Computed properties of Mo2CrPdN (P4/mmm)

Mo2CrPdN was modelled from Mo2CrPtN (P4/mmm; itself a constructed crystal) by replacing Pt by Pd.

The geometry is from PBEsol (VASP, 520 eV cutoff) under symmetry constraints. Single-point runs followed with TPSS (Quantum ESPRESSO). Values from the machine-learned potential MACE-MPA-0 follow a separate relaxation.

Computing times, on virtual CPUs of a shared Intel Xeon server
Method | k-points | One run
PBEsol (VASP) | 10×10×10 | not given
MN15-L (VASP) | 10×10×10 | not given
TPSS (Quantum ESPRESSO) | 10×10×10 | 4.6 min on 16 CPUs
HSE12s (VASP) | 5×5×6 | not given
HSE06 (VASP) | 8×8×8 | not given
MACE-MPA-0 | n/a | under 1 s on 1 CPU
PBEsol+DMFT (w2dynamics) | 16×14×14 | not given
One run is the wall time to compute the 5-atom cell from scratch, at fixed geometry with those k-points, plus any analysis of its bands, orbitals and charges, which differs between methods. HSE06 (VASP) takes its exact exchange from every second k-point along each axis. DMFT's k-points and times are for primitive cells, which can have fewer atoms, and one run covers its bands and all the iterations of its loop.

The anisotropy is the energy with the spins across an axis, as a mean over such directions, less that with them along it. Here that axis is the crystal's main axis of symmetry. It is the spin-orbit part alone, with no dipolar or shape energy, for a perfectly ordered crystal at 0 K, from the magnetic force theorem on a finer k-mesh than the one listed (in the first method, 16×16×17). In tests on 17 metals, PBEsol gave the measured sign for 16, but came within a factor of two for only 10. Bulk Mo2CrPdN was computed with parallel spins. At its relaxed geometry under PBEsol, the lower of two antiparallel starts ends within 15 meV per magnetic atom, so the true order is left open.

The crystal is tetragonal (P4/mmm). Its primitive cell in POSCAR format:
Mo2CrPdN
1.0
4.0518 0 0
0 4.0518 0
0 0 3.8308
N Cr Mo Pd
1 1 2 1
Direct
0 0 0.5
0 0 0
0 0.5 0.5
0.5 0 0.5
0.5 0.5 0

Property | Method and value
Formation energy (eV/atom) | PBEsol gives −0.245, MACE-MPA-0 gives −0.178
Spin moment per atom (μB) | PBEsol gives 0.10, TPSS gives 0.24
Volume per atom (Å³) | PBEsol gives 12.58, MACE-MPA-0 gives 13.22
Magnetocrystalline anisotropy (positive for an easy axis), in meV/atom | PBEsol gives −0.038

It has no band gap in PBEsol, and the states at the Fermi level are mainly Mo d and Cr d. Dynamical mean-field theory (PBEsol+DMFT in w2dynamics; U = 5.7 eV and J = 0.7 eV on Cr d; U = 3.7 eV and J = 0.53 eV on Mo d; U = 5.2 eV and J = 0.7 eV on Pd d; a static U of 6 eV on N p) describes the paramagnet at 600 K. Such results depend on U and J, and some true Mott insulators stay metals. The paramagnet is a Fermi liquid. It has a mass enhancement of 1.5 and unscreened d moments of up to 0.9 μB.

At 0 K, PBEsol finds it unstable, with imaginary vibration at the zone centre (down to 75i cm⁻¹).